Relaxed structures from a DFT study of these cases:
- Sn on Ga's site with added H near the interface of amorphous Al2O3 on amorphous InGaZnO4
- Sn on Ga's site near the interface of amorphous Al2O3 on amorphous InGaZnO4

They can include metastable forms and reference structures, such as a clean host or a free molecule. Learned potentials proposed many of the starting structures, and made any amorphous part.

A periodic cell (Al52Ga19HIn20O158SnZn20, charge +2), relaxed in r2SCAN:
271
Lattice="11 0 0 0 11 0 0 0 25.6374" pbc="T T T"
Ga 8.304 3.749 0.324
O 7.583 9.451 0.281
O 0.265 9.909 0.259
Zn 6.975 0.257 0.532
In 2.573 3.941 0.486
Zn 3.526 0.576 0.567
O 5.687 7.247 0.809
Ga 5.687 5.3 1.057
O 8.96 5.323 1.135
In 10.94 6.121 1.143
In 3.509 7.468 1.136
In 9.427 9.052 1.103
O 5.861 3.202 1.168
O 1.361 7.718 1.171
O 3.838 5.367 1.36
O 3.381 9.808 1.442
O 3.097 2.185 1.605
O 9.086 2.632 1.607
Zn 0 2.868 1.66
O 0.437 0.941 1.777
Zn 1.509 9.663 1.806
O 0.919 4.473 2.206
O 5.99 0.264 2.284
Ga 5.909 2.095 2.559
O 9.758 7.512 2.599
O 8.903 10.484 2.619
O 6.363 5.507 2.856
Zn 8.51 5.799 2.994
In 4.541 9.945 3.149
Ga 10.464 0.256 3.164
O 4.122 7.818 3.25
Ga 2.93 1.98 3.398
Zn 8.906 2.813 3.509
O 0.562 9.704 3.558
O 1.232 6.716 3.84
O 7.206 2.029 3.862
O 4.671 2.604 3.872
O 3.175 0.268 4.042
Zn 4.966 4.619 3.957
Ga 1.407 4.834 3.967
Ga 10.91 7.95 3.99
In 6.039 7.282 4.077
In 7.495 10.893 4.227
O 1.704 2.903 4.337
O 9.321 4.49 4.281
O 6.043 9.367 4.495
O 10.114 1.412 4.558
O 3.227 5.12 4.633
Zn 2.96 7.11 4.695
O 7.917 6.845 4.868
Zn 1.888 10.251 4.927
Ga 5.769 2.346 5.52
O 6.134 4.178 5.517
Zn 0.155 2.829 5.644
O 8.826 10.011 5.619
O 0.789 4.74 5.823
O 10.723 8.022 5.849
In 8.153 4.892 5.914
O 5.08 6.744 5.934
O 2.64 8.684 5.888
O 6.819 0.941 6.065
In 2.782 3.987 6.41
In 8.571 8.125 6.475
In 9.818 0.505 6.64
O 4.183 2.276 6.586
O 0.893 10.766 6.582
Zn 0.038 6.168 6.799
In 4.672 8.502 6.831
Zn 2.772 0.905 7.126
O 9.74 2.55 7.124
O 1.507 2.475 7.203
Zn 5.606 5.328 7.323
O 9.172 6.245 7.323
Sn 1.064 8.885 7.32
O 4.386 10.496 7.29
O 6.849 8.714 7.643
O 7.363 4.314 7.775
O 1.426 7.031 7.849
In 6.538 10.868 7.811
O 4.01 4.454 8.039
O 8.608 0.164 8.429
Ga 4.448 2.66 8.547
O 10.132 8.836 8.485
H 9.605 9.676 8.529
In 8.132 2.529 8.569
O 6.122 1.843 8.693
In 0.268 3.022 8.848
O 4.267 8.271 8.931
Zn 8.312 5.522 9.027
O 3.367 1.078 9.095
O 2.005 9.621 9.058
O 5.991 6.067 9.223
Ga 3.939 10.143 9.16
O 10.985 1.043 9.479
Zn 2.266 7.474 9.548
O 9.449 3.889 9.641
In 6.317 8.132 9.709
O 5.751 10.335 9.849
Zn 1.68 0.362 9.992
O 1.693 3.92 10.02
O 8.287 7.116 10.217
Ga 9.992 7.879 10.213
Ga 4.727 5.242 10.304
O 4.544 3.366 10.368
O 0.488 6.964 10.549
In 9.463 0.248 10.607
Zn 6.056 1.299 10.605
O 7.989 1.722 10.642
O 3.251 6.367 10.735
Ga 2.868 2.981 11.173
O 9.769 9.351 11.337
O 2.131 1.356 11.576
In 9.155 3.091 11.718
In 1.217 5.321 11.659
O 3.377 9.329 11.743
O 5.444 5.887 11.984
Zn 7.475 6.379 12.025
Ga 4.233 7.466 11.966
O 5.9 8.443 11.991
O 5.182 1.194 12.266
O 10.99 3.645 12.302
Zn 4.974 10.294 12.399
O 10.095 1.016 12.542
O 2.838 4.182 12.543
O 8.123 4.674 12.47
Ga 0.922 1.261 12.942
O 8.3 7.79 13.25
Ga 9.814 8.93 13.175
Ga 2.281 9.091 13.265
Zn 4.357 4.859 13.434
O 0.545 8.268 13.444
O 3.245 7.344 13.477
Ga 5.952 2.012 13.689
O 7.818 2.194 13.717
O 0.561 5.613 13.671
Ga 6.693 8.463 13.829
O 1.528 10.747 13.808
O 5.885 3.818 14
Al 0.057 3.99 14.12
Al 7.731 4.09 14.092
O 6.24 10.215 14.066
O 0.839 2.394 14.342
O 9.514 9.983 14.638
Al 0.626 6.989 14.687
In 9.309 1.098 14.797
O 9.406 3.798 14.862
O 3.122 9.252 15.045
O 7.444 5.61 15.055
O 5.708 7.625 15.232
O 4.121 5.702 15.315
Al 3.639 7.526 15.31
O 5.321 1.465 15.373
Al 1.942 10.463 15.554
O 1.98 6.787 15.745
O 10.197 7.272 15.66
Al 6.172 10.944 15.684
O 3.056 3.396 15.78
Al 5.808 5.726 15.847
O 0.667 4.253 16.014
Al 1.392 2.505 16.071
Al 2.453 5.051 16.062
Al 8.625 6.523 16.068
O 7.814 0.339 16.219
Al 9.83 9.018 16.169
O 2.248 0.992 16.279
O 8.151 8.28 16.333
O 0.513 9.683 16.325
Al 4.586 2.779 16.394
O 10.504 1.876 16.502
Al 9.777 3.575 16.686
O 5.725 4.127 16.77
O 5.521 9.764 16.802
Al 6.499 8.239 16.951
O 8.912 5.161 17.2
O 8.048 2.831 17.253
O 3.949 7.678 17.285
O 6.637 6.413 17.38
Al 7.253 4.348 17.636
O 2.754 10.194 17.723
Al 7.877 1.17 17.78
O 2.509 5.21 17.835
O 4.287 1.962 17.914
Al 4.192 9.317 17.864
O 1.53 2.586 18.033
Al 1.021 9.611 18.031
Al 2.64 1.066 18.125
Al 2.713 6.882 18.317
O 10.142 9.112 18.419
O 10.315 3.53 18.493
O 1.36 7.976 18.54
O 6.464 0.552 18.647
Al 10.868 1.793 18.622
Al 1.152 4.308 18.644
O 6.731 8.521 18.726
O 0.85 0.205 18.811
O 9.301 0.823 18.755
O 0.12 5.764 18.87
Al 9.452 5.074 19.196
Al 7.195 6.808 19.164
Al 10.694 7.458 19.235
O 7.453 4.776 19.342
O 8.94 6.866 19.31
Al 5.105 1.55 19.464
Al 9.464 10.29 19.611
O 4.546 9.362 19.651
Al 6.37 9.995 19.795
O 3.326 0.928 19.88
O 3.433 6.757 19.937
O 1.869 4.245 20.343
O 0.433 1.919 20.424
O 5.938 6.418 20.37
O 5.973 2.836 20.455
O 7.989 10.172 20.502
Al 0.958 0.197 20.688
Al 6.144 4.653 20.797
Al 4.821 7.785 20.751
O 5.559 0.386 20.882
O 9.759 4.745 20.928
O 2.081 9.772 20.859
Al 3.752 10.52 20.926
O 0.103 7.509 20.97
O 10.444 10.328 21.039
Al 2.928 5.491 21.055
Al 1.27 3.002 21.468
O 6.173 8.805 21.49
O 4.365 4.617 21.662
Al 6.59 1.689 21.814
Al 0.027 5.822 21.79
Al 1.661 8.179 21.766
O 3.598 8.185 22.044
Al 7.585 9.626 22.132
O 8.265 2.365 22.246
O 1.786 6.275 22.154
O 7.186 4.876 22.314
Al 8.882 4.219 22.385
O 0.962 0.481 22.503
O 2.672 2.471 22.503
O 0.379 3.95 22.634
O 3.848 10.933 22.748
Al 10.596 10.233 22.841
Al 4.126 3.388 22.915
O 6.98 0.111 23.01
O 9.048 9.083 22.996
O 5.608 2.435 23.122
O 9.768 5.962 23.085
Al 2.438 0.853 23.27
O 0.756 8.862 23.277
Al 6.588 5.764 23.728
Al 4.124 7.891 23.677
Al 5.336 10.807 23.711
O 5.029 6.437 23.761
Al 9.26 7.474 23.779
Al 8.713 1.739 23.855
O 9.989 0.533 24.188
O 9.303 3.556 24.231
Al 0.095 3.916 24.333
O 7.572 7.167 24.252
O 5.34 9.122 24.288
O 4.057 3.483 24.692
O 2.798 8.005 24.8
O 2.1 0.527 24.927
Al 5.71 2.647 25.003
Al 1.029 8.392 25.012
O 6.701 4.621 25.127
O 5.199 0.812 25.193
O 7.505 1.956 25.164
O 0.999 5.131 25.218
O 10.261 7.654 25.246
Al 6.526 8.212 25.25
O 0.565 2.568 25.375
Al 0.411 0.735 25.498

A periodic cell (Al52Ga19HIn20O158SnZn20, charge +2), relaxed in r2SCAN:
271
Lattice="11 0 0 0 11 0 0 0 25.6374" pbc="T T T"
Ga 8.312 3.736 0.285
O 7.604 9.465 0.292
O 0.275 9.902 0.263
Zn 6.972 0.274 0.503
In 2.598 3.945 0.501
Zn 3.546 0.572 0.563
O 5.705 7.25 0.791
Ga 5.711 5.316 1.065
O 8.985 5.314 1.061
In 10.965 6.107 1.124
In 9.441 9.042 1.12
O 5.892 3.241 1.169
In 3.536 7.482 1.159
O 1.377 7.718 1.187
O 3.862 5.376 1.38
O 3.418 9.803 1.451
O 3.123 2.181 1.601
O 9.079 2.63 1.588
Zn 10.994 2.856 1.624
O 0.473 0.935 1.736
Zn 1.539 9.674 1.807
O 6.022 0.321 2.246
O 0.924 4.441 2.199
Ga 5.941 2.132 2.562
O 9.757 7.463 2.586
O 8.964 10.403 2.733
O 6.402 5.565 2.882
Zn 8.493 5.764 2.9
Ga 10.519 0.285 3.137
In 4.63 9.959 3.134
O 4.192 7.835 3.28
Ga 2.964 1.953 3.396
Zn 8.947 2.846 3.503
O 0.58 9.685 3.568
O 1.27 6.662 3.839
O 7.221 2.087 3.887
O 4.686 2.618 3.866
Ga 10.95 7.882 3.947
O 3.218 0.236 4.031
Zn 4.988 4.649 3.974
Ga 1.398 4.77 3.97
O 9.256 4.567 4.243
In 6.117 7.339 4.158
In 7.585 0.003 4.279
O 10.086 1.459 4.448
O 1.727 2.838 4.354
O 6.191 9.427 4.419
O 3.221 5.074 4.628
Zn 3.014 7.064 4.688
Zn 1.951 10.188 4.917
O 7.926 6.953 5.088
H 9.764 9.823 5.316
Ga 5.749 2.342 5.521
O 6.12 4.177 5.545
Zn 0.124 2.64 5.662
O 0.731 4.625 5.788
O 10.711 8.022 5.792
O 8.999 10.128 5.83
In 8.146 4.957 5.915
O 5.055 6.733 5.942
O 2.65 8.629 5.888
O 6.74 0.887 6.057
In 2.744 3.904 6.369
O 4.151 2.22 6.573
O 0.979 10.699 6.608
Zn 0.099 6.094 6.777
In 8.66 8.109 6.762
In 4.611 8.425 6.931
Zn 2.77 0.828 7.14
O 1.486 2.406 7.23
O 9.761 2.418 7.209
Zn 5.582 5.282 7.337
Sn 1.067 8.785 7.329
In 10.075 0.324 7.392
O 9.283 6.172 7.398
O 4.327 10.426 7.364
O 6.834 8.746 7.686
O 7.382 4.339 7.774
O 1.542 6.923 7.774
In 6.408 10.895 7.849
O 3.955 4.423 8.003
O 10.198 8.883 8.336
Ga 4.356 2.65 8.544
O 8.376 0.263 8.591
In 8.065 2.534 8.575
O 6.041 1.88 8.689
In 0.237 3.031 8.845
O 4.264 8.229 9.016
O 3.311 1.058 9.118
Zn 8.358 5.497 9.064
O 1.982 9.561 9.092
O 5.963 6.046 9.229
Ga 3.885 10.093 9.273
O 10.891 0.938 9.378
Zn 2.234 7.397 9.541
O 9.428 3.857 9.663
In 6.329 8.123 9.733
O 5.682 10.357 9.925
Zn 1.614 0.314 9.976
O 1.655 3.913 10.015
Ga 10.022 7.972 10.033
O 8.306 7.157 10.159
Ga 4.717 5.231 10.328
O 4.493 3.357 10.375
O 0.451 6.959 10.48
In 9.303 0.233 10.623
Zn 5.964 1.395 10.616
O 7.896 1.784 10.706
O 3.219 6.334 10.764
Ga 2.818 2.973 11.181
O 9.786 9.357 11.283
O 2.026 1.358 11.526
In 1.182 5.335 11.641
In 9.13 3.097 11.74
O 3.384 9.345 11.711
O 5.434 5.889 11.989
Zn 7.498 6.404 12.006
Ga 4.226 7.464 11.954
O 5.903 8.434 11.993
O 5.123 1.218 12.293
O 10.972 3.652 12.298
Zn 5.017 10.301 12.34
O 10.054 1.023 12.502
O 8.107 4.697 12.472
O 2.8 4.17 12.553
Ga 0.874 1.252 12.935
Ga 9.822 8.924 13.111
O 8.299 7.805 13.226
Ga 2.292 9.114 13.249
Zn 4.331 4.851 13.429
O 0.553 8.279 13.413
O 3.245 7.373 13.469
Ga 5.936 2.024 13.696
O 7.803 2.211 13.733
O 0.546 5.624 13.651
Ga 6.695 8.472 13.829
O 1.52 10.757 13.8
O 5.87 3.831 14.003
Al 0.048 4.001 14.112
Al 7.715 4.11 14.093
O 6.251 10.228 14.055
O 0.803 2.386 14.335
O 9.513 9.994 14.572
Al 0.626 7.002 14.659
In 9.296 1.11 14.797
O 9.396 3.819 14.857
O 3.11 9.267 15.041
O 7.434 5.628 15.053
O 5.706 7.64 15.229
O 4.114 5.716 15.304
Al 3.632 7.541 15.303
O 5.325 1.475 15.385
O 10.188 7.284 15.621
Al 1.929 10.471 15.553
O 1.972 6.798 15.726
Al 6.174 10.951 15.677
O 3.051 3.405 15.767
Al 5.799 5.743 15.844
O 0.666 4.263 15.992
Al 2.447 5.062 16.049
Al 1.383 2.515 16.06
Al 8.623 6.533 16.06
Al 9.819 9.031 16.089
O 7.821 0.334 16.218
O 2.236 1.003 16.271
O 8.152 8.298 16.315
O 0.484 9.701 16.32
Al 4.58 2.792 16.394
O 10.492 1.889 16.498
Al 9.767 3.586 16.68
O 5.716 4.146 16.772
O 5.517 9.775 16.796
Al 6.501 8.255 16.947
O 8.039 2.841 17.243
O 8.909 5.174 17.194
O 3.945 7.687 17.275
O 6.64 6.431 17.375
Al 7.25 4.361 17.631
O 2.738 10.198 17.707
Al 7.878 1.179 17.776
O 2.505 5.223 17.822
O 4.276 1.973 17.91
Al 4.181 9.329 17.854
O 1.524 2.6 18.023
Al 0.997 9.617 18.031
Al 2.628 1.072 18.119
Al 2.714 6.892 18.313
O 10.311 3.543 18.486
O 1.361 7.982 18.531
O 10.159 9.123 18.465
O 6.461 0.564 18.638
Al 10.866 1.807 18.621
Al 1.153 4.321 18.639
O 6.741 8.538 18.72
O 0.851 0.222 18.806
O 9.3 0.839 18.757
O 0.121 5.774 18.873
Al 9.454 5.085 19.197
Al 7.199 6.824 19.16
Al 10.696 7.471 19.243
O 7.455 4.786 19.336
O 8.942 6.874 19.313
Al 5.1 1.56 19.455
O 4.547 9.372 19.641
Al 9.466 10.308 19.62
Al 6.371 10.008 19.789
O 3.322 0.932 19.874
O 3.437 6.769 19.931
O 1.885 4.254 20.331
O 0.44 1.934 20.422
O 5.97 2.848 20.441
O 5.94 6.432 20.363
O 7.988 10.189 20.502
Al 0.963 0.21 20.687
Al 4.824 7.797 20.749
Al 6.146 4.665 20.789
O 5.56 0.398 20.874
O 9.767 4.749 20.927
O 2.079 9.779 20.853
Al 3.752 10.524 20.919
Al 2.936 5.503 21.05
O 0.108 7.514 20.977
O 10.445 10.353 21.047
Al 1.291 3.012 21.458
O 6.176 8.818 21.485
O 4.371 4.629 21.654
Al 6.59 1.703 21.797
Al 0.039 5.822 21.793
Al 1.667 8.186 21.766
O 3.603 8.203 22.044
Al 7.593 9.632 22.128
O 8.266 2.369 22.222
O 1.799 6.287 22.151
O 7.191 4.888 22.302
Al 8.88 4.222 22.375
O 0.974 0.491 22.503
O 2.687 2.477 22.497
O 0.415 3.975 22.622
O 3.858 10.938 22.738
Al 10.605 10.238 22.84
Al 4.133 3.403 22.911
O 6.994 0.123 23.006
O 9.056 9.085 22.991
O 5.615 2.451 23.11
O 9.779 5.964 23.087
Al 2.452 0.86 23.265
O 0.768 8.87 23.281
Al 6.596 5.779 23.717
O 5.038 6.452 23.739
Al 4.132 7.906 23.678
Al 5.345 10.82 23.699
Al 8.717 1.731 23.826
Al 9.274 7.478 23.778
O 9.994 0.527 24.177
O 9.322 3.547 24.196
O 7.584 7.18 24.247
Al 0.114 3.915 24.317
O 5.355 9.137 24.288
O 4.068 3.5 24.689
O 2.813 8.01 24.813
O 2.12 0.513 24.92
Al 5.722 2.675 24.991
Al 1.044 8.396 25.015
O 7.512 1.97 25.139
O 6.707 4.627 25.103
O 5.207 0.834 25.175
O 1.026 5.12 25.213
O 10.278 7.654 25.247
Al 6.546 8.228 25.247
O 0.575 2.558 25.347
Al 0.428 0.727 25.474

A periodic cell (Al52Ga19HIn20O158SnZn20, charge +2), relaxed in r2SCAN:
271
Lattice="11 0 0 0 11 0 0 0 25.6374" pbc="T T T"
Ga 8.285 3.74 0.301
O 7.593 9.452 0.28
O 0.255 9.892 0.269
Zn 6.949 0.252 0.519
In 2.566 3.917 0.512
Zn 3.531 0.536 0.558
O 5.674 7.242 0.78
Ga 5.684 5.302 1.055
O 8.962 5.325 1.062
In 10.946 6.109 1.118
In 9.419 9.041 1.144
O 5.877 3.194 1.19
In 3.51 7.474 1.153
O 1.364 7.707 1.171
O 3.838 5.357 1.385
O 3.374 9.788 1.467
O 3.08 2.142 1.601
O 9.02 2.633 1.605
Zn 10.941 2.827 1.665
O 0.383 0.905 1.764
Zn 1.499 9.655 1.833
O 5.924 0.264 2.217
O 0.883 4.432 2.191
Ga 5.913 2.06 2.575
O 9.773 7.471 2.598
O 8.867 10.379 2.76
O 6.377 5.546 2.852
Zn 8.493 5.793 2.908
Ga 10.439 0.221 3.185
In 4.563 9.963 3.17
O 4.173 7.832 3.272
Ga 2.929 1.912 3.392
Zn 8.857 2.804 3.515
O 0.568 9.683 3.591
O 1.258 6.694 3.825
O 7.162 1.969 3.944
O 4.653 2.587 3.869
Zn 4.942 4.622 3.899
Ga 1.365 4.809 3.94
Ga 10.924 7.916 4.003
O 3.144 0.213 4.087
In 6.083 7.315 4.114
O 9.216 4.53 4.223
O 1.732 2.864 4.339
O 10.048 1.47 4.435
In 7.615 10.915 4.512
O 3.203 5.102 4.595
Zn 2.988 7.084 4.708
O 5.996 9.43 4.652
O 7.945 6.975 4.943
Zn 1.853 10.203 5.026
Ga 5.774 2.351 5.505
O 6.096 4.202 5.48
Zn 0.077 2.634 5.611
O 0.686 4.624 5.754
In 8.108 4.997 5.865
O 5.085 6.791 5.936
O 10.798 7.947 5.862
O 8.98 10.118 5.875
O 2.671 8.616 5.959
O 6.667 0.903 6.2
In 2.708 3.841 6.243
O 4.191 2.316 6.615
In 8.7 8.199 6.613
Zn 0.022 6.095 6.716
In 4.758 8.682 6.679
O 0.996 10.642 6.738
O 1.459 2.376 7.128
O 9.738 2.373 7.177
Zn 5.585 5.346 7.248
In 9.998 0.24 7.322
Zn 2.773 0.855 7.335
O 9.177 6.237 7.343
Sn 1.135 8.728 7.485
O 6.84 8.787 7.625
O 7.33 4.325 7.713
O 4.215 10.483 7.653
O 3.85 4.638 7.908
O 1.397 6.81 7.926
In 6.341 10.928 8.034
O 10.244 8.859 8.405
In 8.075 2.532 8.515
Ga 4.414 2.829 8.471
O 8.353 0.267 8.68
In 0.244 3.019 8.747
O 4.287 7.931 8.698
O 6.033 1.918 8.759
Zn 3.023 6.324 8.78
Zn 8.32 5.505 9.01
O 3.16 1.641 9.234
O 1.98 9.632 9.166
O 10.881 0.974 9.35
O 6.083 5.944 9.341
Ga 3.799 9.562 9.487
O 9.459 3.917 9.572
In 6.388 8.022 9.576
Zn 1.632 0.363 9.916
O 1.661 4.001 9.897
O 5.612 10.041 9.955
Ga 9.957 8.059 10.056
O 8.318 7.161 10.177
O 4.671 3.443 10.338
In 9.32 0.316 10.64
Ga 4.948 5.217 10.606
Zn 5.985 1.909 10.73
O 7.931 1.917 10.71
O 3.347 6.289 10.713
Ga 2.856 2.845 10.883
O 0.265 7.029 10.926
O 9.728 9.416 11.329
O 1.986 1.337 11.505
In 1.374 5.254 11.623
O 3.466 9.31 11.568
In 9.204 3.226 11.653
H 0.434 7.545 11.756
Ga 4.268 7.449 11.986
Zn 7.574 6.473 12.066
O 5.944 8.394 12.075
Zn 5.264 10.287 12.067
O 5.472 5.91 12.224
O 5.217 1.181 12.272
O 0.01 3.728 12.289
O 2.936 4.006 12.358
O 8.052 4.696 12.442
O 10.064 1.062 12.531
Ga 0.891 1.279 12.934
Ga 9.804 8.99 13.16
Ga 2.371 9.184 13.193
O 8.331 7.822 13.305
O 0.567 8.289 13.296
O 3.195 7.435 13.435
Zn 4.268 4.684 13.51
Ga 5.976 1.932 13.745
O 0.786 5.609 13.657
O 7.826 2.209 13.8
O 1.554 10.765 13.78
Ga 6.698 8.493 13.872
O 5.864 3.749 13.996
Al 0.086 4.044 14.107
Al 7.702 4.089 14.079
O 6.354 10.267 14.075
O 0.848 2.434 14.314
Al 0.697 7.041 14.606
O 9.563 10.004 14.649
In 9.305 1.101 14.81
O 9.423 3.925 14.825
O 7.409 5.62 15.033
O 3.178 9.308 15.005
O 5.702 7.648 15.25
O 4.101 5.734 15.262
Al 3.646 7.573 15.3
O 5.322 1.443 15.424
O 10.233 7.29 15.544
Al 1.979 10.483 15.544
O 3.063 3.436 15.744
O 1.989 6.856 15.743
Al 6.212 10.939 15.709
Al 5.785 5.765 15.841
Al 1.388 2.538 16.05
O 0.675 4.29 15.996
Al 2.436 5.096 16.044
Al 8.675 6.514 15.96
Al 9.86 9.014 16.172
O 7.847 0.34 16.254
O 2.242 1.025 16.259
O 8.183 8.247 16.317
O 0.555 9.672 16.296
Al 4.584 2.799 16.389
O 10.496 1.924 16.461
Al 9.769 3.621 16.66
O 5.709 4.157 16.749
O 5.553 9.757 16.81
Al 6.535 8.235 16.964
O 8.041 2.878 17.224
O 8.914 5.212 17.168
O 3.94 7.698 17.274
O 6.598 6.416 17.398
Al 7.245 4.408 17.609
O 2.772 10.219 17.685
Al 7.88 1.22 17.784
O 2.506 5.238 17.816
O 4.271 2.004 17.915
Al 4.205 9.331 17.855
O 1.524 2.614 18.011
Al 1.04 9.631 18.009
Al 2.636 1.092 18.112
Al 2.714 6.905 18.315
O 10.141 9.135 18.37
O 10.311 3.559 18.471
O 1.364 8.004 18.543
O 6.461 0.586 18.635
Al 10.872 1.826 18.621
Al 1.152 4.335 18.633
O 9.309 0.861 18.748
O 6.759 8.536 18.729
O 0.859 0.227 18.784
O 0.12 5.789 18.851
Al 9.453 5.097 19.194
Al 7.203 6.818 19.171
Al 10.697 7.479 19.233
O 7.466 4.798 19.327
O 8.947 6.889 19.324
Al 5.101 1.574 19.456
O 4.551 9.374 19.638
Al 9.465 10.313 19.585
Al 6.373 10.014 19.789
O 3.321 0.94 19.866
O 3.437 6.768 19.931
O 1.867 4.261 20.332
O 0.442 1.934 20.409
O 5.976 2.854 20.443
O 5.942 6.43 20.374
O 7.995 10.202 20.488
Al 0.967 0.208 20.671
Al 6.145 4.664 20.798
Al 4.825 7.798 20.752
O 2.087 9.781 20.841
O 5.554 0.404 20.868
O 9.771 4.753 20.919
Al 3.754 10.534 20.915
O 0.113 7.52 20.965
O 10.454 10.329 21.009
Al 2.931 5.502 21.052
Al 1.273 3.014 21.463
O 6.179 8.827 21.471
O 4.362 4.621 21.656
Al 6.587 1.707 21.807
Al 0.03 5.833 21.792
Al 1.668 8.191 21.764
O 3.6 8.197 22.041
Al 7.594 9.64 22.117
O 8.266 2.367 22.229
O 1.789 6.284 22.151
O 7.194 4.881 22.307
Al 8.891 4.223 22.379
O 0.963 0.49 22.483
O 2.669 2.48 22.503
O 0.376 3.953 22.631
O 3.845 10.941 22.732
Al 10.599 10.237 22.823
Al 4.12 3.401 22.923
O 6.98 0.12 22.995
O 9.052 9.083 22.975
O 5.605 2.453 23.114
O 9.766 5.971 23.076
Al 2.433 0.857 23.267
O 0.763 8.873 23.273
Al 6.586 5.765 23.721
O 5.025 6.436 23.729
Al 4.121 7.891 23.677
Al 5.334 10.809 23.691
Al 8.707 1.731 23.838
Al 9.258 7.48 23.779
O 9.987 0.524 24.168
O 9.301 3.55 24.214
O 7.569 7.169 24.245
Al 0.096 3.897 24.335
O 5.345 9.125 24.276
O 4.049 3.483 24.703
O 2.799 8.008 24.803
O 2.091 0.509 24.919
Al 5.703 2.648 25.005
Al 1.027 8.396 25.014
O 7.493 1.95 25.141
O 6.678 4.613 25.116
O 5.184 0.816 25.165
O 1.013 5.109 25.21
O 10.26 7.656 25.243
Al 6.531 8.22 25.244
O 0.546 2.548 25.381
Al 0.402 0.714 25.5
